Relaxed surfaces of ZnCdNa2Br4 (I-42m)

Miller indices refer to the conventional cell with roughly a = 7.5 Å, c = 9.6 Å. A slab's termination, or an adsorbate's site, needn't be the most stable one. Unless it was free, the lattice is the bulk crystal's, which may come from another functional.

A (101) slab (12 Br, 3 Cd, 6 Na and 3 Zn atoms), relaxed in r2SCAN with the first 11 atoms held:
24
Lattice="7.2001 0 0 3.3134 6.3923 0 0 0 31.6233" pbc="T T F"
Na 7.487 4.552 11.865
Br 2.944 3.425 12.334
Cd 0.573 0.349 13.349
Br 7.265 6.052 14.365
Na 4.173 2.537 14.834
Br 6.83 2.518 16.055
Zn 7.773 4.726 16.319
Br 2.968 4.547 16.583
Na 0.86 0.523 17.804
Br 6.83 5.788 18.274
Cd 4.46 2.712 19.289
Cd 6.487 4.192 6.705
Br 2.825 3.919 8.6
Na 0.348 0.059 9.532
Br 3.161 0.156 10.006
Zn 3.782 2.486 10.231
Br 6.212 2.465 10.371
Br 8.243 2.353 19.923
Na 7.024 4.819 21.089
Br 9.821 5.51 21.453
Zn 7.67 1.157 21.975
Na 3.747 3.006 22.426
Br 2.581 0.479 22.94
Br 6.499 2.824 23.248

A (110) slab (12 Br, 3 Cd, 6 Na and 3 Zn atoms), relaxed in r2SCAN with the first 12 atoms held:
24
Lattice="7.2001 0 0 -0.5732 7.1772 0 0 0 30.69" pbc="T T F"
Br 2.37 2.567 12.031
Na 3.6 0 12.7
Na -0.287 3.589 12.7
Br 5.684 6.156 13.369
Zn 0 0 15.345
Br 6.692 2.362 15.345
Cd 3.313 3.589 15.345
Br 1.822 6.858 15.345
Br 5.684 6.156 17.321
Na 3.6 0 17.99
Na -0.287 3.589 17.99
Br 2.37 2.567 18.659
Br 2.616 2.454 8.033
Na 4.848 0.779 8.577
Cd -0.09 6.574 8.606
Zn 3.356 3.518 10.028
Br 2.853 5.912 10.102
Br 5.741 3.031 10.179
Br 5.741 3.031 20.511
Br 2.853 5.912 20.587
Zn 3.356 3.518 20.662
Na 4.848 0.779 22.113
Cd -0.09 6.574 22.084
Br 2.616 2.454 22.657

A (101) slab (24 Br, 6 Cd, 12 Na and 6 Zn atoms), relaxed in r2SCAN with the first 26 atoms held:
48
Lattice="7.2001 0 0 0.5732 12.7847 0 0 0 32.6385" pbc="T T F"
Na 4.173 1.84 11.865
Na 0.86 8.233 11.865
Br 1.082 5.355 12.334
Br 4.968 11.747 12.334
Cd 4.46 6.044 13.349
Cd 1.146 12.436 13.349
Br 5.403 2.728 14.365
Br 2.09 9.12 14.365
Na 0.86 3.855 14.834
Na 4.746 10.247 14.834
Br 2.065 1.487 16.055
Br 5.952 7.879 16.055
Zn 4.46 1.666 16.319
Zn 1.146 8.058 16.319
Br 2.09 5.85 16.583
Br 5.976 12.242 16.583
Na 4.746 5.87 17.804
Na 1.433 12.262 17.804
Br 4.968 2.992 18.274
Br 1.655 9.384 18.274
Cd 1.146 3.681 19.289
Cd 5.033 10.073 19.289
Br 2.09 0.365 20.304
Br 5.976 6.757 20.304
Na 4.746 1.492 20.774
Na 1.433 7.884 20.774
Cd 3.337 2.518 6.713
Br 1.483 5.663 8.6
Br 5.363 12.064 8.6
Na 4.068 6.104 9.638
Na 0.754 12.495 9.629
Br 5.478 3.651 10.008
Br 2.164 10.045 10.009
Zn 0.63 4.174 10.229
Zn 4.517 10.566 10.228
Br 1.727 2.006 10.397
Br 5.622 8.403 10.375
Br 2.701 5.79 22.253
Br 6.598 12.191 22.257
Zn 5.129 5.817 22.411
Zn 1.828 12.202 22.41
Br 5.756 3.487 22.624
Br 2.441 9.874 22.632
Na 1.377 3.361 23.024
Na 5.269 9.751 22.987
Br 2.207 0.857 24.034
Br 6.051 7.258 24.043
Cd 5.754 1.116 25.926
